Relaxed crystal structures

Lu2Co3B6 (Cmmm), relaxed in r2SCAN:
{"group": "Cmmm", "cell": {"a": 7.539, "b": 8.563, "c": 3.413}, "sites": [["Lu", "4i", 0, 0.2177, 0], ["Co", "2c", 0.5, 0, 0.5], ["Co", "4g", 0.282, 0, 0], ["B", "4h", 0.114, 0, 0.5], ["B", "8q", 0.232, 0.3506, 0.5]]}
